Relaxed crystal structures

Ba4GeO6 (R-3c), relaxed in r2SCAN:
{"group": "R-3c", "cell": {"a": 10.162, "c": 12.716}, "sites": [["Ba", "6a", 0, 0, 0.25], ["Ba", "18e", 0.367, 0, 0.25], ["Ge", "6b", 0, 0, 0], ["O", "36f", 0.0187, 0.1685, 0.4103]]}

Sr4TiO6 (I4/mmm), relaxed in r2SCAN:
{"group": "I4/mmm", "cell": {"a": 3.816, "c": 22.867}, "sites": [["Ti", "2a", 0, 0, 0], ["Sr", "4e", 0, 0, 0.4177], ["Sr", "4e", 0, 0, 0.1954], ["O", "4c", 0, 0.5, 0], ["O", "4e", 0, 0, 0.0878], ["O", "4e", 0, 0, 0.3059]]}
